Relaxed structures: amorphous Sn51Si26Zn12Ga11 oxide

A learned potential made each cell by melting and quenching, and DFT then relaxed it at 0 K.

A cell of the glass, with its volume free (Ga4O64Si9Sn18Zn4), relaxed in r2SCAN+rVV10:
99
Lattice="10.6529 0 0 0 10.6529 0 0 0 10.6529" pbc="T T T"
O 0.101 8.792 0.031
Zn 5.897 3.174 0.097
O 6.138 5.284 0.164
O 0.554 5.87 0.315
O 8.221 6.895 0.457
Sn 4.69 9.917 0.54
O 8.818 4.265 0.62
O 1.005 0.211 1.025
O 0.165 2.83 1.02
O 2.917 8.963 1.04
Si 1.422 1.774 1.078
O 7.201 2.041 1.149
Si 10.134 10.278 1.195
Si 3.888 4.677 1.33
Sn 6.311 6.972 1.255
Sn 10.072 7.134 1.286
O 4.463 0.917 1.508
O 4.96 3.537 1.747
O 4.337 6.216 1.788
O 5.229 8.639 2.01
Sn 8.862 2.815 2.087
O 9.518 9.045 2.167
O 9.561 0.819 2.321
O 2.589 4.385 2.29
O 1.098 7.536 2.563
Sn 3.11 7.634 2.562
O 1.937 1.908 2.656
O 6.974 10.527 2.742
Sn 5.749 1.736 2.761
O 9.686 5.921 2.96
O 6.91 7.206 3.142
Si 2.63 3.22 3.395
O 7.167 2.989 3.473
Sn 8.724 10.235 3.772
O 9.681 2.951 3.941
Sn 5.818 9.287 3.877
O 4.054 2.817 4.054
Ga 8.221 6.371 4.093
O 2.658 6.223 4.228
O 3.986 8.493 4.214
Sn 0.584 6.592 4.31
O 5.11 0.516 4.405
O 1.608 3.426 4.64
O 10.641 10.39 4.573
Sn 0.445 1.72 4.671
O 9.487 7.402 5.033
O 7.452 9.071 5.007
O 8.237 0.923 5.212
Ga 7.712 2.742 5.223
O 7.419 5.217 5.315
O 2.207 0.717 5.456
O 1.468 8.08 5.513
Sn 4.072 1.7 5.784
Sn 3.418 7.317 5.825
O 0.187 5.417 5.956
O 5.317 6.757 6.001
O 5.936 2.642 6.127
Zn 1.738 4.355 6.425
Sn 1.12 9.847 6.368
Si 6.643 6.025 6.539
O 0.052 1.622 6.635
Zn 8.044 10.126 6.57
O 8.472 3.112 6.876
Sn 9.679 6.782 7.026
O 3.301 9.007 6.974
O 9.834 9.141 6.995
O 3.008 3.045 7.077
O 7.731 7.072 7.142
O 2.773 6.003 7.201
O 4.482 0.68 7.392
Si 9.508 2.113 7.628
Ga 6.305 3.162 7.83
O 6.389 5.059 7.863
O 5.824 9.173 7.886
Si 4.318 9.852 7.908
O 8.676 0.711 8.094
O 0.547 7.205 8.208
O 1.166 10.018 8.509
Si 1.875 6.328 8.558
O 9.37 5.378 8.691
O 1.5 4.674 8.799
O 10.242 2.639 8.961
Sn 9.864 9.739 8.954
O 4.979 2.713 9.101
Sn 3.109 3.275 9.077
O 8.181 8.711 9.065
O 7.443 3.109 9.313
Si 6.652 9.029 9.296
O 3.683 9.887 9.43
O 2.673 7.266 9.564
Sn 7.709 5.188 9.683
Ga 2 8.917 9.994
Zn 7.742 1.256 10.061
Sn 10.538 4.23 10.113
O 6.382 10.455 10.091
O 5.78 8.032 10.243
O 3.493 4.67 10.444
O 2.344 2.085 10.461
O 9.289 0.168 10.557

A cell of the glass, with its volume free (Ga4O64Si9Sn18Zn4), relaxed in r2SCAN+rVV10:
99
Lattice="10.7723 0 0 0 10.7723 0 0 0 10.7723" pbc="T T T"
O 8.891 1.023 0.059
O 2.385 1.974 0.055
Sn 8.341 7.207 0.087
O 1.416 5.465 0.199
O 9.61 5.679 0.207
O 4.998 1.468 0.45
Ga 9.007 2.83 0.399
Si 4.143 8.914 0.414
O 3.179 10.217 0.445
O 3.384 7.5 0.733
O 5.16 4.308 0.76
O 9.138 8.773 1.491
O 5.26 9.188 1.541
Ga 7.227 9.288 1.456
O 7.522 3.108 1.709
O 10.136 3.573 1.788
Sn 0.092 5.651 1.828
O 7.099 7.301 1.846
O 0.831 0.438 1.931
Sn 5.515 2.75 1.934
O 0.792 7.596 1.955
Sn 0.036 9.501 2.294
Zn 2.634 7.369 2.624
O 6.817 10.521 2.828
O 4.425 1.188 2.949
O 9.145 5.723 2.916
Ga 4.686 10.107 3.064
Sn 8.74 3.663 3.249
O 3.021 9.182 3.159
Zn 0.99 1.763 3.261
O 9.295 10.724 3.54
O 0.894 5.274 3.598
O 3.397 5.908 3.731
Sn 7.587 6.749 3.679
Si 7.791 0.475 3.912
O 2.459 3.23 3.863
O 5.217 3.433 3.903
O 7.586 2.062 4.051
O 10.198 2.651 4.235
Si 2.252 4.799 4.283
O 0.517 9.189 4.313
O 7.507 4.85 4.453
Sn 3.903 2.002 4.708
O 5.874 7.302 4.699
O 2.182 0.781 4.752
O 8.277 8.217 4.792
Ga 2.364 9.538 4.864
O 4.837 9.918 4.877
Sn 9.631 9.666 5.302
O 7.66 10.582 5.454
Sn 4.138 6.61 5.556
Sn 6.501 3.656 5.653
O 2.51 7.792 5.705
Si 9.99 2.361 5.835
O 2.433 5.051 5.916
Sn 6.324 9.026 5.917
O 5.647 1.899 6.037
O 10.287 0.704 6.064
O 8.597 3.089 6.262
O 4.911 4.869 6.289
O 0.547 2.906 6.549
O 3.247 2.282 6.681
Sn 1.503 1.159 6.805
O 2.302 10.085 6.774
O 10.201 8.615 6.938
O 4.88 7.828 7.09
Zn 1.192 7.717 7.201
O 5.418 10.251 7.349
O 7.583 8.41 7.481
Sn 3.362 4.155 7.573
O 6.903 3.975 7.665
Sn 5.413 1.372 7.991
O 9.499 4.73 8.015
Sn 3.735 9.394 8.027
Si 8.438 3.505 8.108
Si 9.069 8.701 8.16
O 9.056 1.994 8.331
O 1.306 6.121 8.329
O 1.094 1.061 8.737
O 9.129 10.223 8.654
O 4.75 3.111 8.761
O 1.882 3.653 8.823
O 4.079 5.582 8.937
Zn 6.27 7.872 8.878
O 2.253 8.364 8.852
O 3.821 0.553 9.021
O 6.878 0.896 9.147
O 9.508 7.594 9.226
Si 8.481 0.789 9.283
Sn 0.054 5.014 9.389
Si 1.314 2.352 9.662
Sn 5.967 4.477 9.723
O 4.728 8.717 9.693
O 7.902 3.641 9.811
O 6.836 6.262 9.777
Sn 2.633 6.633 9.835
O 10.718 3.104 10.166
O 7.312 8.882 10.418
Si 3.603 0.917 10.643

A cell of the glass, with its volume free (Ga4O65Si9Sn18Zn5), relaxed in r2SCAN+rVV10:
101
Lattice="10.9841 0 0 0 10.9841 0 0 0 10.9841" pbc="T T T"
O 1.761 7.964 0.117
Ga 9.562 8.312 0.091
O 8.562 2.36 0.281
O 1.247 1.851 0.514
O 5.984 10.721 0.51
Sn 6.684 8.762 0.586
Zn 7.906 0.451 0.949
O 3.916 1.322 0.857
O 8.13 7.268 0.87
O 10.935 4.094 0.997
Sn 10.272 2.247 1.33
O 4.925 7.994 1.328
O 10.098 0.313 1.447
Si 2.561 1.778 1.612
O 10.617 8.642 1.617
O 2.683 3.436 1.7
Si 1.111 7.867 1.657
O 0.87 6.402 2.141
O 1.929 8.989 2.511
Ga 10.8 5.05 2.615
O 7.265 8.893 2.564
Sn 0.525 10.426 2.579
O 8.974 5.272 2.726
O 1.903 0.85 2.752
O 7.407 0.547 2.875
O 3.433 6.113 2.881
Sn 7.984 7.01 2.867
O 9.503 2.614 3.199
Zn 4.696 7.445 3.223
Sn 3.218 4.349 3.547
O 6.307 6.291 3.563
O 3.769 2.435 3.808
O 0.995 4.107 3.806
Ga 6.663 10.089 3.839
Zn 8.089 4.041 3.933
O 10.324 10.774 4.133
O 5.052 9.201 4.168
Sn 8.645 1.185 4.382
O 8.801 7.647 4.588
O 6.998 2.525 4.692
O 0.53 8.293 4.922
O 4.557 4.447 5.199
O 10.128 5.373 5.187
O 7.977 10.374 5.209
Si 0.574 4.693 5.317
Sn 5.006 2.438 5.387
O 1.721 5.84 5.396
Zn 5.848 5.78 5.422
Sn 9.81 9.263 5.378
O 7.619 4.845 5.697
O 5.173 0.426 5.773
O 3.068 7.939 5.81
Sn 3.93 9.713 5.75
Si 1.54 7.405 5.854
O 2.254 10.757 5.916
O 9.227 1.962 6.214
Sn 8.74 6.434 6.283
O 0.625 3.49 6.398
O 6.705 7.051 6.619
Zn 7.748 3.212 6.714
O 10.683 10.387 6.917
O 3.796 2.572 7.091
O 9.059 8.425 7.074
Si 1.308 10.726 7.234
O 0.732 7.313 7.278
O 6.2 2.209 7.367
O 4.991 9.494 7.455
Ga 5.82 0.291 7.637
O 1.135 1.298 7.745
Sn 2.051 3.159 7.784
O 2.339 5.118 7.891
O 9.356 5.551 7.923
Sn 10.226 2.212 7.97
Sn 6.536 8.279 8.112
O 7.298 10.188 8.183
O 1.868 9.684 8.314
Sn 9.269 10.011 8.525
O 8.5 3.091 8.59
O 4.829 5.073 8.791
Sn 4.974 3.014 8.859
Si 3.331 5.648 9.015
O 3.177 7.325 8.989
Sn 1.062 7.978 9.071
O 9.658 0.796 9.183
O 0.457 3.416 9.151
O 4.984 0.916 9.313
O 8.063 7.433 9.251
Si 9.05 6.114 9.402
O 3.067 2.916 9.59
O 10.6 9.194 9.731
O 5.644 8.216 9.886
Si 7.963 3.401 10.108
O 10.421 6.735 10.113
O 6.378 3.193 10.229
O 8.449 4.934 10.358
O 2.69 5.446 10.527
O 3.516 10.093 10.61
Sn 3.768 8.18 10.737
Si 4.601 0.274 10.805
Sn 1.654 3.798 10.834
O 8.312 9.744 10.823

A cell of the glass, with its volume free (Ga4O66Si10Sn18Zn4), relaxed in r2SCAN+rVV10:
102
Lattice="10.8377 0 0 0 10.8377 0 0 0 10.8377" pbc="T T T"
O 4.106 6.936 0.027
O 4.653 1.051 0.136
O 5.929 3.38 0.078
Sn 9.079 1.535 0.227
Sn 1.422 2.99 0.178
Sn 4.516 4.844 0.274
O 6.756 7.873 0.306
Si 5.928 1.869 0.64
O 1.734 0.988 0.762
O 2.623 4.619 0.889
O 1.306 7.033 0.985
O 8.921 3.473 1.136
Si 10.507 7.368 1.071
Sn 3.406 0.095 1.328
O 9.622 5.963 1.374
Sn 3.112 7.994 1.4
O 4.844 9.374 1.547
Si 6.364 8.69 1.614
O 5.509 5.168 1.946
O 9.284 0.899 2.111
O 7.498 9.741 2.116
O 6.294 1.718 2.199
O 0.672 3.172 2.194
O 10.353 8.535 2.156
O 2.348 9.509 2.489
O 3.61 1.592 2.59
Sn 9.875 4.374 2.722
Zn 2.294 5.292 2.816
O 6.178 7.64 2.839
O 3.668 6.8 2.947
Si 5.272 6.313 3.029
Si 8.485 10.672 2.984
Sn 2.136 2.433 3.51
O 0.463 5.586 3.47
Sn 0.58 9.508 3.515
O 0.983 0.645 3.798
Si 6.179 1.559 3.799
O 3.078 4.05 3.98
O 7.547 0.611 4.131
O 9.487 10.004 4.138
O 8.667 4.392 4.221
O 5.075 0.503 4.33
O 5.741 5.897 4.518
O 6.19 2.906 4.599
O 1.303 8.035 4.668
Ga 0.415 6.41 5.104
O 1.119 2.708 5.334
Sn 7.035 4.499 5.392
Ga 0.289 1.059 5.471
O 9.669 6.969 5.625
O 4.611 9.173 5.607
Zn 2.829 8.317 5.724
O 7.394 8.625 5.809
Si 4.886 10.788 5.835
O 9.425 1.432 5.903
O 3.85 6.717 6.141
Sn 5.722 7.455 6.061
Sn 8.27 10.608 6.056
O 1.266 5.305 6.311
O 0.964 10.413 6.255
O 7.368 6.315 6.428
O 6.325 0.1 6.639
O 3.756 0.833 6.564
Si 8.578 7.612 6.58
Si 1.212 3.721 6.651
O 5.493 4.511 6.863
O 7.859 3.615 7.015
O 9.388 9.211 6.964
O 2.722 3.494 7.31
Sn 3.699 5.257 7.483
Ga 9.181 2.457 7.628
O 0.015 3.215 7.577
O 2.726 9.039 7.552
Si 1.515 10.099 7.724
O 8.382 0.761 8.05
O 8.632 7.332 8.246
O 5.483 7.566 8.219
Sn 3.633 1.596 8.449
O 5.624 2.081 8.485
O 1.895 0.616 8.554
Sn 6.554 3.917 8.594
O 2.684 6.593 8.674
Sn 6.541 0.251 8.792
O 0.54 9.397 8.809
O 4.671 10.356 8.867
Sn 3.835 8.387 9.134
Sn 9.427 9.104 9.087
O 7.412 9.34 9.112
O 4.833 4.91 9.169
O 8.45 3.132 9.406
Ga 7.011 7.423 9.37
O 7.407 5.533 9.71
O 3.031 2.912 9.835
O 10.746 2.027 10.146
Zn 1.627 6.028 10.119
O 0.291 4.677 10.24
Zn 0.747 0.07 10.25
Sn 9.142 4.814 10.44
O 9.96 7.631 10.42
O 9.662 10.499 10.508
O 7.144 1.059 10.686
O 2.815 9.311 10.673

A cell of the glass, with its volume free (Ga4O64Si9Sn18Zn4), relaxed in r2SCAN+rVV10:
99
Lattice="11.0206 0 0 0 11.0206 0 0 0 11.0206" pbc="T T T"
Sn 2.504 6.412 0.026
O 4.254 7.5 0.112
Sn 8.301 9.037 0.157
O 5.644 2.708 0.302
O 6.364 8.594 0.307
O 0.501 10.818 0.292
Si 5.792 7.092 0.569
Sn 2.005 1.221 0.69
O 3.475 10.836 0.765
Sn 10.339 6.665 0.853
O 8.463 7.248 1.148
Ga 10.041 0.309 1.397
O 3.234 2.708 1.484
O 9.123 1.857 1.735
Si 4.839 2.864 1.679
O 9.353 5.053 1.812
O 2.696 6.603 1.984
O 9.052 9.755 1.994
O 0.804 1.877 2.202
O 6.083 6.715 2.178
Sn 10.278 3.273 2.327
O 4.883 4.377 2.262
O 0.732 4.58 2.565
O 0.033 7.521 2.645
Ga 8.14 6.202 2.67
O 5.386 1.849 2.817
Zn 2.212 3.363 3.06
Si 5.61 5.463 3.175
O 0.16 10.613 3.243
O 3.088 0.789 3.43
Sn 1.442 6.247 3.451
O 7.135 4.878 3.563
Sn 9.931 9.099 3.615
O 8.76 7.451 4.031
Si 4.507 1.251 4.063
O 9.733 3.092 4.326
O 4.888 6.08 4.411
Sn 1.461 0.436 4.508
O 2.496 4.958 4.467
O 5.211 10.908 4.652
O 1.541 2.501 4.766
O 8.633 10.226 4.94
O 4.313 2.383 5.223
Sn 7.996 3.728 5.278
O 6.956 2.017 5.407
O 9.133 5.364 5.421
O 1.004 6.976 5.478
O 10.924 9.275 5.513
Sn 6.923 0.024 5.615
Si 8.588 6.853 5.62
O 2.351 10.112 5.668
Sn 11.017 3.094 5.939
Zn 2.894 3.522 5.928
O 0.016 1.021 5.973
O 7.093 7.222 5.961
Zn 2.515 6.071 6.343
Sn 5.385 6.222 6.336
O 6.541 4.507 6.368
O 3.869 7.659 6.404
Si 0.18 7.952 6.488
Sn 4.002 9.648 6.629
Sn 9.853 10.631 6.592
O 9.619 7.556 6.671
O 6.058 9.567 6.717
Zn 5.411 2.992 6.75
O 1.203 4.377 6.922
O 3.957 4.882 6.919
O 9.268 3.177 6.963
O 8.126 0.404 7.197
O 4.092 0.52 7.355
O 2.114 2.201 7.813
O 0.809 8.377 7.887
O 5.929 6.718 8.275
Ga 6.32 8.561 8.335
Si 3.012 1.009 8.45
O 10.207 10.633 8.547
Si 9.167 3.658 8.601
O 4.563 9.155 8.741
O 5.685 3.379 8.758
O 8.185 4.908 8.778
Sn 1.498 3.785 9.03
O 10.613 4.172 9.008
Ga 6.444 5.12 9.148
O 2.261 10.711 9.129
Sn 8.173 0.472 9.198
O 7.762 9.324 9.155
O 8.697 2.344 9.388
O 6.244 0.823 9.481
O 2.904 5.078 9.639
Sn 0.509 9.533 9.624
O 3.834 1.713 9.695
Si 5.412 2.149 9.818
O 1.978 8.353 10.437
Sn 3.672 9.45 10.448
O 1.2 2.472 10.46
O 10.166 8.325 10.597
O 6.227 5.755 10.845
O 0.648 5.747 10.883
O 8.745 10.955 10.973

A cell of the glass, with its volume free (Ga4O64Si9Sn18Zn4), relaxed in r2SCAN+rVV10:
99
Lattice="10.7489 0 0 0 10.7489 0 0 0 10.7489" pbc="T T T"
O 5.547 0.067 0.068
O 0.373 3.59 0.12
O 6.544 7.204 0.412
Si 1.763 0.814 0.664
Ga 8.066 8.113 0.734
Si 3.391 3.201 0.865
O 3.086 10.669 0.968
Sn 2.683 6.397 1.069
O 0.376 0.21 1.169
O 4.564 2.129 1.182
O 1.225 7.874 1.216
O 7.708 9.939 1.25
Si 4.576 0.489 1.269
O 2.091 2.293 1.347
O 8.887 4.156 1.347
O 3.529 4.619 1.615
O 6.337 4.367 1.859
Sn -0.001 3.785 2.041
O 8.937 7.015 1.989
O 6.785 1.682 2.239
O 1.144 5.499 2.285
O 3.822 7.113 2.57
Sn 8.002 5.288 2.725
Sn 0.084 7.259 2.734
O 5.027 10.518 2.674
Si 6.223 3.06 2.834
Sn 10.667 0.295 3.118
O 10.706 2.287 3.234
Zn 4.732 5.476 3.169
Zn 4.539 8.706 3.253
Sn 7.082 10.741 3.284
O 4.749 3.3 3.524
O 9.839 4.983 3.587
O 10.29 9.023 3.573
O 1.783 0.001 3.747
O 6.515 6.246 3.687
O 6.61 8.829 3.777
O 8.876 0.451 3.895
O 7.429 3.569 3.929
Si 6.989 7.493 4.646
O 0.634 7.007 4.704
Ga 0.388 5.206 4.921
O 8.535 7.169 4.889
O 6.588 1.061 4.984
Sn 3.547 3.249 5.108
O 1.474 3.658 5.091
O 3.849 5.303 5.213
O 3.931 8.881 5.284
O 3.673 1.251 5.386
Sn 2.484 10.326 5.493
Sn 7.748 2.625 5.646
Sn 9.998 8.414 5.586
O 6.008 7.467 5.926
O 5.46 3.047 6.09
O 0.755 9.609 6.303
O 10.215 4.692 6.418
O 9.505 2.023 6.481
O 8.591 9.517 6.503
Sn 5.288 0.985 6.64
Ga 0.368 3.043 6.644
Si 5.017 8.598 6.551
O 7.498 4.4 6.794
Si 3.579 5.42 6.837
O 5.858 9.921 6.837
O 3.142 3.829 7.074
O 1.41 1.557 7.187
O 2.484 6.475 7.299
O 9.879 7.33 7.368
O 3.064 10.321 7.432
O 7.068 1.795 7.551
O 4.918 5.434 7.811
Sn 8.919 5.484 7.766
Sn 5.92 3.64 7.989
O 4.621 8.011 8.027
Sn 1.18 10.397 8.205
O 4.602 1.956 8.335
Sn 8.601 8.717 8.315
O 0.972 3.761 8.427
O 7.48 6.908 8.377
Sn 8.858 1.513 8.476
Sn 2.636 2.494 8.567
Ga 2.926 7.574 8.715
O 9.982 10.638 8.675
O 8.948 3.435 8.905
O 1.526 8.663 9.155
O 7.306 9.86 9.287
O 9.99 5.67 9.443
Sn 5.785 6.553 9.463
O 6.422 4.524 9.695
Si 0.508 4.675 9.709
O 1.758 0.991 9.756
O 3.312 3.575 10.055
O 1.567 5.876 10.134
O 3.896 6.914 10.211
Zn 0.281 7.52 10.172
O 9.326 8.327 10.168
O 7.892 1.418 10.319
Zn 7.906 3.542 10.61
Si 7.144 10.736 10.627
